Relaxed crystal structures

Ti5Co2Pd13 (P4/m), relaxed in r2SCAN:
{"group": "P4/m", "cell": {"a": 8.64, "c": 3.855}, "sites": [["Ti", "1a", 0, 0, 0], ["Ti", "4j", 0.1938, 0.4041, 0], ["Pd", "1c", 0.5, 0.5, 0], ["Pd", "4j", 0.306, 0.0954, 0], ["Co", "2f", 0, 0.5, 0.5], ["Pd", "4k", 0.1007, 0.2026, 0.5], ["Pd", "4k", 0.4053, 0.2951, 0.5]]}

Zr5Co2Pd13 (P4/m), relaxed in r2SCAN:
{"group": "P4/m", "cell": {"a": 8.899, "c": 3.941}, "sites": [["Zr", "1a", 0, 0, 0], ["Zr", "4j", 0.1931, 0.405, 0], ["Pd", "1c", 0.5, 0.5, 0], ["Pd", "4j", 0.3027, 0.0984, 0], ["Co", "2f", 0, 0.5, 0.5], ["Pd", "4k", 0.0981, 0.2027, 0.5], ["Pd", "4k", 0.4008, 0.2974, 0.5]]}

Ti5FePd14 (P4/m), relaxed in r2SCAN:
{"group": "P4/m", "cell": {"a": 8.71, "c": 3.866}, "sites": [["Ti", "1a", 0, 0, 0], ["Ti", "4j", 0.2017, 0.4002, 0], ["Fe", "1c", 0.5, 0.5, 0], ["Pd", "4j", 0.3001, 0.1008, 0], ["Pd", "2f", 0, 0.5, 0.5], ["Pd", "4k", 0.0996, 0.1996, 0.5], ["Pd", "4k", 0.4015, 0.3031, 0.5]]}

Hf5FePd14 (P4/m), relaxed in r2SCAN:
{"group": "P4/m", "cell": {"a": 8.881, "c": 3.97}, "sites": [["Hf", "1a", 0, 0, 0], ["Hf", "4j", 0.2027, 0.4007, 0], ["Fe", "1c", 0.5, 0.5, 0], ["Pd", "4j", 0.3003, 0.0999, 0], ["Pd", "2f", 0, 0.5, 0.5], ["Pd", "4k", 0.1002, 0.1996, 0.5], ["Pd", "4k", 0.4016, 0.3027, 0.5]]}

ScHf4CoPd14 (P4/m), relaxed in PBEsol:
{"group": "P4/m", "cell": {"a": 8.792, "c": 3.941}, "sites": [["Sc", "1a", 0, 0, 0], ["Hf", "4j", 0.2048, 0.4002, 0], ["Co", "1c", 0.5, 0.5, 0], ["Pd", "4j", 0.3021, 0.1003, 0], ["Pd", "2f", 0, 0.5, 0.5], ["Pd", "4k", 0.1015, 0.201, 0.5], ["Pd", "4k", 0.403, 0.3034, 0.5]]}

ScTi4CoPd14 (P4/mmm), relaxed in PBEsol:
{"group": "P4/mmm", "cell": {"a": 3.868, "c": 19.296}, "sites": [["Sc", "1a", 0, 0, 0], ["Co", "1c", 0.5, 0.5, 0], ["Ti", "2g", 0, 0, 0.1972], ["Ti", "2g", 0, 0, 0.3991], ["Pd", "2h", 0.5, 0.5, 0.2007], ["Pd", "2h", 0.5, 0.5, 0.4002], ["Pd", "4i", 0, 0.5, 0.1], ["Pd", "4i", 0, 0.5, 0.3004], ["Pd", "2e", 0, 0.5, 0.5]]}

Ti5Co2Pd13 (P4/mmm), relaxed in r2SCAN:
{"group": "P4/mmm", "cell": {"a": 3.863, "c": 19.289}, "sites": [["Ti", "1a", 0, 0, 0], ["Pd", "1c", 0.5, 0.5, 0], ["Ti", "2g", 0, 0, 0.1991], ["Ti", "2g", 0, 0, 0.3982], ["Co", "2h", 0.5, 0.5, 0.1993], ["Pd", "2h", 0.5, 0.5, 0.3984], ["Pd", "4i", 0, 0.5, 0.1029], ["Pd", "4i", 0, 0.5, 0.2956], ["Pd", "2e", 0, 0.5, 0.5]]}

Hf2Ti3Co2Pd13 (P4/mmm), relaxed in r2SCAN:
{"group": "P4/mmm", "cell": {"a": 3.904, "c": 19.439}, "sites": [["Ti", "1a", 0, 0, 0], ["Pd", "1c", 0.5, 0.5, 0], ["Ti", "2g", 0, 0, 0.195], ["Hf", "2g", 0, 0, 0.3951], ["Co", "2h", 0.5, 0.5, 0.1959], ["Pd", "2h", 0.5, 0.5, 0.3961], ["Pd", "4i", 0, 0.5, 0.1011], ["Pd", "4i", 0, 0.5, 0.2905], ["Pd", "2e", 0, 0.5, 0.5]]}

Hf3Ti2Co2Pd13 (P4/mmm), relaxed in r2SCAN:
{"group": "P4/mmm", "cell": {"a": 3.922, "c": 19.521}, "sites": [["Hf", "1a", 0, 0, 0], ["Pd", "1c", 0.5, 0.5, 0], ["Ti", "2g", 0, 0, 0.198], ["Hf", "2g", 0, 0, 0.3959], ["Co", "2h", 0.5, 0.5, 0.1984], ["Pd", "2h", 0.5, 0.5, 0.397], ["Pd", "4i", 0, 0.5, 0.1045], ["Pd", "4i", 0, 0.5, 0.2923], ["Pd", "2e", 0, 0.5, 0.5]]}

Hf3Ti2Co2Pd13 (P4/mmm), relaxed in PBEsol:
{"group": "P4/mmm", "cell": {"a": 3.885, "c": 19.43}, "sites": [["Hf", "1a", 0, 0, 0], ["Pd", "1c", 0.5, 0.5, 0], ["Ti", "2g", 0, 0, 0.1979], ["Hf", "2g", 0, 0, 0.3958], ["Co", "2h", 0.5, 0.5, 0.1983], ["Pd", "2h", 0.5, 0.5, 0.3969], ["Pd", "4i", 0, 0.5, 0.1046], ["Pd", "4i", 0, 0.5, 0.2921], ["Pd", "2e", 0, 0.5, 0.5]]}

Hf3Ti2Co2Pd13 (C2/m), relaxed in r2SCAN:
{"group": "C2/m", "cell": {"a": 9.602, "b": 5.546, "c": 11.747, "beta": 105.51}, "sites": [["Hf", "2a", 0, 0, 0], ["Pd", "2b", 0, 0.5, 0], ["Pd", "4e", 0.25, 0.25, 0], ["Hf", "4i", 0.4027, 0, 0.2063], ["Pd", "4i", 0.8995, 0, 0.2043], ["Pd", "8j", 0.6516, 0.2451, 0.2066], ["Ti", "4i", 0.1358, 0, 0.3993], ["Co", "4i", 0.6374, 0, 0.4053], ["Pd", "8j", 0.3824, 0.2488, 0.407]]}
